Relaxed structures: Zn0.875Mg0.125S0.9375Te0.0625/AlP on ZnS(110)

Each layer is strained to the substrate's lattice, and an alloy is one quasirandom cell.

Bulk Zn0.875Mg0.125S0.9375Te0.0625, strained in its (110) plane (2 Mg, 15 S, 1 Te and 14 Zn atoms), relaxed in r2SCAN+rVV10:
32
Lattice="7.5957 0 0 0 10.742 0 0 0 7.8049" pbc="T T T"
S 1.93 4.051 1.003
Zn 0.029 5.413 0.997
Zn 3.79 5.437 1.009
S 1.934 9.35 1
S 5.66 9.35 1
Zn 3.792 10.737 0.991
S 5.693 4.118 1.075
Zn 0.002 10.614 1.12
S 0.007 1.325 2.926
S 3.807 1.306 2.919
Zn 1.924 2.671 2.914
Zn 5.69 2.672 2.908
S 3.786 6.722 2.926
S 0.013 6.767 2.877
Zn 5.672 8.045 2.914
Zn 1.924 8.061 2.914
Zn 0.002 10.606 4.731
S 5.646 4.072 4.766
Zn 3.791 5.435 4.842
S 1.987 3.997 4.852
Mg 0.037 5.411 4.875
S 1.927 9.327 4.857
S 5.665 9.328 4.857
Zn 3.79 10.727 4.858
S 3.75 1.244 6.831
Te 7.583 1.302 6.827
Zn 2.03 2.789 6.843
Mg 5.472 2.89 6.832
S 3.8 6.695 6.829
Zn 1.916 8.076 6.847
Zn 5.688 8.069 6.846
S 0.008 6.75 6.894

A superlattice of the two layers (32 Al, 4 Mg, 32 P, 30 S, 2 Te and 28 Zn atoms), relaxed in r2SCAN:
128
Lattice="7.5957 0 0 0 10.742 0 0 0 31.2313" pbc="T T T"
Zn 0.006 0.01 0.859
Zn 3.809 0.008 0.891
Zn 0.011 5.371 0.879
Zn 3.801 5.358 0.883
S 1.909 9.355 0.947
S 1.904 3.951 0.988
S 5.705 3.96 0.961
S 5.703 9.346 0.96
S 0.007 1.235 2.848
S 3.793 6.627 2.846
S 0.012 6.664 2.824
Zn 1.92 7.971 2.831
S 3.805 1.21 2.91
Zn 1.922 2.569 2.909
Zn 5.688 2.568 2.86
Zn 5.684 7.955 2.851
S 5.642 3.996 4.701
Zn 0.002 10.516 4.65
S 1.986 3.927 4.819
Mg 0.032 5.335 4.834
Zn 3.791 5.375 4.786
S 1.924 9.227 4.793
S 5.666 9.233 4.802
Zn 3.788 10.631 4.833
S 3.745 1.157 6.805
Te 7.571 1.21 6.765
Zn 2.019 2.702 6.806
Mg 5.459 2.813 6.776
S 3.798 6.616 6.793
Zn 1.907 7.996 6.798
Zn 5.688 7.995 6.803
S 0.002 6.658 6.862
S 1.928 3.96 8.783
S 5.681 4.024 8.84
Zn 0.022 5.321 8.778
Zn 3.784 5.364 8.792
S 1.924 9.263 8.772
S 5.659 9.261 8.779
Zn 3.788 10.649 8.774
Zn 7.592 10.541 8.888
S 0.004 1.238 10.715
S 3.801 1.213 10.718
Zn 1.922 2.591 10.709
Zn 5.683 2.586 10.688
S 3.782 6.642 10.721
S 0.011 6.67 10.674
Zn 1.916 7.983 10.699
Zn 5.675 7.959 10.705
S 5.641 3.994 12.544
Zn 0.002 10.518 12.528
S 1.984 3.92 12.64
Zn 3.786 5.361 12.647
S 5.668 9.239 12.65
Mg 0.033 5.329 12.683
S 1.919 9.232 12.652
Zn 3.786 10.619 12.651
S 3.72 1.175 14.629
Te 7.584 1.278 14.59
Mg 5.433 2.847 14.624
S 3.8 6.657 14.641
Zn 2.024 2.812 14.705
S 0.004 6.698 14.704
Zn 1.911 8.091 14.728
Zn 5.688 8.089 14.72
Al 3.787 0.025 16.635
P 1.932 4.122 16.604
Al 0.016 5.452 16.647
P 1.919 9.391 16.645
P 5.665 9.397 16.631
P 5.693 4.159 16.669
Al 3.807 5.487 16.662
Al 7.592 10.674 16.788
P 3.803 1.416 18.535
Al 1.908 2.79 18.55
P 0.001 1.422 18.596
Al 5.695 2.799 18.572
P 0.008 6.788 18.581
P 3.792 6.787 18.608
Al 1.908 8.146 18.618
Al 5.688 8.136 18.6
Al 0.002 0.107 20.549
Al 3.803 0.102 20.507
P 1.898 4.082 20.524
P 5.701 4.083 20.544
Al 3.8 5.441 20.535
Al 0.002 5.453 20.522
P 1.901 9.486 20.547
P 5.702 9.477 20.535
P 0.002 1.414 22.496
P 3.802 1.41 22.468
Al 1.902 2.774 22.483
Al 5.699 2.775 22.494
P 0.004 6.781 22.468
P 3.8 6.779 22.473
Al 1.903 8.148 22.484
Al 5.699 8.147 22.48
Al 0.003 0.084 24.43
Al 3.801 0.088 24.418
P 1.903 4.096 24.433
P 5.699 4.099 24.439
Al 0.004 5.462 24.418
Al 3.801 5.463 24.424
P 1.903 9.464 24.436
P 5.699 9.463 24.434
P 0.004 1.41 26.369
P 3.802 1.408 26.367
Al 1.904 2.775 26.385
Al 5.7 2.774 26.385
P 0.005 6.782 26.365
P 3.801 6.781 26.37
Al 1.904 8.146 26.385
Al 5.7 8.145 26.386
Al 0.005 0.092 28.313
Al 3.803 0.096 28.321
P 1.905 4.096 28.343
P 5.701 4.1 28.335
Al 0.006 5.465 28.312
Al 3.802 5.467 28.318
P 1.905 9.467 28.339
P 5.701 9.466 28.342
Al 5.702 2.729 30.244
Al 1.905 8.094 30.248
P 0.005 1.395 30.254
P 3.804 1.392 30.276
Al 1.905 2.728 30.259
P 0.006 6.755 30.265
P 3.803 6.754 30.275
Al 5.702 8.093 30.253
